Relaxed crystal structures

BaMg2Cu9 (R-3m), relaxed in r2SCAN:
{"group": "R-3m", "cell": {"a": 5.117, "c": 24.166}, "sites": [["Ba", "3a", 0, 0, 0], ["Mg", "6c", 0, 0, 0.1481], ["Cu", "3b", 0, 0, 0.5], ["Cu", "6c", 0, 0, 0.3328], ["Cu", "18h", 0.5011, 0.4989, 0.0864]]}

BaLaMg4Cu18 (P-6m2), relaxed in r2SCAN:
{"group": "P-6m2", "cell": {"a": 5.081, "c": 16.064}, "sites": [["Ba", "1c", "1/3", "2/3", 0], ["La", "1f", "2/3", "1/3", 0.5], ["Mg", "2h", "1/3", "2/3", 0.2234], ["Mg", "2i", "2/3", "1/3", 0.2814], ["Cu", "1a", 0, 0, 0], ["Cu", "1e", "2/3", "1/3", 0], ["Cu", "1b", 0, 0, 0.5], ["Cu", "1d", "1/3", "2/3", 0.5], ["Cu", "2g", 0, 0, 0.2515], ["Cu", "6n", 0.8318, 0.1682, 0.1306], ["Cu", "6n", 0.1677, 0.8323, 0.373]]}

Ba2Mg4Ni6Cu3 (R-3m), relaxed in r2SCAN:
{"group": "R-3m", "cell": {"a": 4.858, "c": 39.981}, "sites": [["Ba", "6c", 0, 0, 0.1328], ["Mg", "6c", 0, 0, 0.3441], ["Mg", "6c", 0, 0, 0.4141], ["Cu", "3a", 0, 0, 0], ["Cu", "6c", 0, 0, 0.2354], ["Ni", "18h", 0.8332, 0.1668, 0.0491]]}

Ba2Mg4Cu6Si3 (R-3m), relaxed in r2SCAN:
{"group": "R-3m", "cell": {"a": 4.996, "c": 39.765}, "sites": [["Ba", "6c", 0, 0, 0.1358], ["Mg", "6c", 0, 0, 0.3444], ["Mg", "6c", 0, 0, 0.4165], ["Si", "3a", 0, 0, 0], ["Si", "6c", 0, 0, 0.2357], ["Cu", "18h", 0.8335, 0.1665, 0.0486]]}

CsMg2Cu3P2 (R-3m), relaxed in PBEsol:
{"group": "R-3m", "cell": {"a": 4.783, "c": 25.774}, "sites": [["Cs", "3a", 0, 0, 0], ["Mg", "6c", 0, 0, 0.4432], ["Cu", "9d", 0.5, 0, 0.5], ["P", "6c", 0, 0, 0.2398]]}

Ba2Mg4Pt2Cu7 (R-3m), relaxed in r2SCAN:
{"group": "R-3m", "cell": {"a": 4.917, "c": 41.292}, "sites": [["Ba", "6c", 0, 0, 0.1351], ["Mg", "6c", 0, 0, 0.3451], ["Mg", "6c", 0, 0, 0.4176], ["Cu", "3a", 0, 0, 0], ["Pt", "6c", 0, 0, 0.2323], ["Cu", "18h", 0.8337, 0.1663, 0.0485]]}

Ba2MgPt2Cu (P-4m2), relaxed in PBEsol:
{"group": "P-4m2", "cell": {"a": 4.258, "c": 7.958}, "sites": [["Mg", "1a", 0, 0, 0], ["Cu", "1b", 0.5, 0.5, 0], ["Pt", "2g", 0, 0.5, 0.2028], ["Ba", "2g", 0, 0.5, 0.6644]]}

BaMg2PtCu (P4/nmm), relaxed in r2SCAN:
{"group": "P4/nmm", "origin": 1, "cell": {"a": 4.456, "c": 11.306}, "sites": [["Ba", "2c", 0, 0.5, 0.6166], ["Mg", "4f", 0, 0, 0.1362], ["Cu", "2c", 0, 0.5, 0.0026], ["Pt", "2c", 0, 0.5, 0.274]]}

Ba2Mg14Pt8Cu21 (P-3m1), relaxed in r2SCAN:
{"group": "P-3m1", "cell": {"a": 4.872, "c": 35.755}, "sites": [["Ba", "2d", "2/3", "1/3", 0.4599], ["Mg", "2c", 0, 0, 0.0457], ["Mg", "2d", "2/3", "1/3", 0.0743], ["Mg", "2d", "2/3", "1/3", 0.1656], ["Mg", "2d", "1/3", "2/3", 0.1944], ["Mg", "2d", "1/3", "2/3", 0.2852], ["Mg", "2c", 0, 0, 0.3134], ["Mg", "2c", 0, 0, 0.4006], ["Pt", "2d", "1/3", "2/3", 0.0601], ["Pt", "2c", 0, 0, 0.1802], ["Pt", "2d", "2/3", "1/3", 0.3001], ["Pt", "2d", "1/3", "2/3", 0.4202], ["Cu", "3e", 0.5, 0, 0], ["Cu", "6i", 0.1666, 0.8334, 0.1201], ["Cu", "6i", 0.8332, 0.1668, 0.2401], ["Cu", "6i", 0.4995, 0.5005, 0.3598]]}

Ba2Mg14Pt8Cu21 (R3m), relaxed in r2SCAN:
{"group": "R3m", "cell": {"a": 4.85, "c": 109.008}, "sites": [["Ba", "3a", 0, 0, 0.8198], ["Ba", "3a", 0, 0, 0.8602], ["Mg", "3a", 0, 0, 0.0153], ["Mg", "3a", 0, 0, 0.9853], ["Mg", "3a", 0, 0, 0.1036], ["Mg", "3a", 0, 0, 0.1325], ["Mg", "3a", 0, 0, 0.8967], ["Mg", "3a", 0, 0, 0.6914], ["Mg", "3a", 0, 0, 0.7214], ["Mg", "3a", 0, 0, 0.6031], ["Mg", "3a", 0, 0, 0.5734], ["Mg", "3a", 0, 0, 0.3976], ["Mg", "3a", 0, 0, 0.4275], ["Mg", "3a", 0, 0, 0.3092], ["Mg", "3a", 0, 0, 0.2792], ["Mg", "3a", 0, 0, 0.5051], ["Pt", "3a", 0, 0, 0.3533], ["Pt", "3a", 0, 0, 0.0596], ["Pt", "3a", 0, 0, 0.7657], ["Pt", "3a", 0, 0, 0.4716], ["Pt", "3a", 0, 0, 0.6471], ["Pt", "3a", 0, 0, 0.9409], ["Pt", "3a", 0, 0, 0.2349], ["Pt", "3a", 0, 0, 0.1739], ["Cu", "9b", 0.5, 0.5, 0.0002], ["Cu", "9b", 0.1666, 0.8334, 0.0398], ["Cu", "9b", 0.8332, 0.1668, 0.0793], ["Cu", "9b", 0.4998, 0.5002, 0.1186], ["Cu", "9b", 0.8335, 0.1665, 0.9607], ["Cu", "9b", 0.1669, 0.8331, 0.9213], ["Cu", "9b", 0.5041, 0.4959, 0.8824]]}

Ba2Mg14Pt8Cu21 (R-3m), relaxed in r2SCAN:
{"group": "R-3m", "cell": {"a": 4.903, "c": 105.31}, "sites": [["Ba", "6c", 0, 0, 0.1543], ["Mg", "6c", 0, 0, 0.0156], ["Mg", "6c", 0, 0, 0.3584], ["Mg", "6c", 0, 0, 0.3894], ["Mg", "6c", 0, 0, 0.0651], ["Mg", "6c", 0, 0, 0.096], ["Mg", "6c", 0, 0, 0.4382], ["Mg", "6c", 0, 0, 0.4677], ["Pt", "6c", 0, 0, 0.6868], ["Pt", "6c", 0, 0, 0.727], ["Pt", "6c", 0, 0, 0.7674], ["Pt", "6c", 0, 0, 0.8081], ["Cu", "9e", 0.5, 0, 0], ["Cu", "18h", 0.8369, 0.1631, 0.0403], ["Cu", "18h", 0.497, 0.503, 0.0806], ["Cu", "18h", 0.8367, 0.1633, 0.121]]}
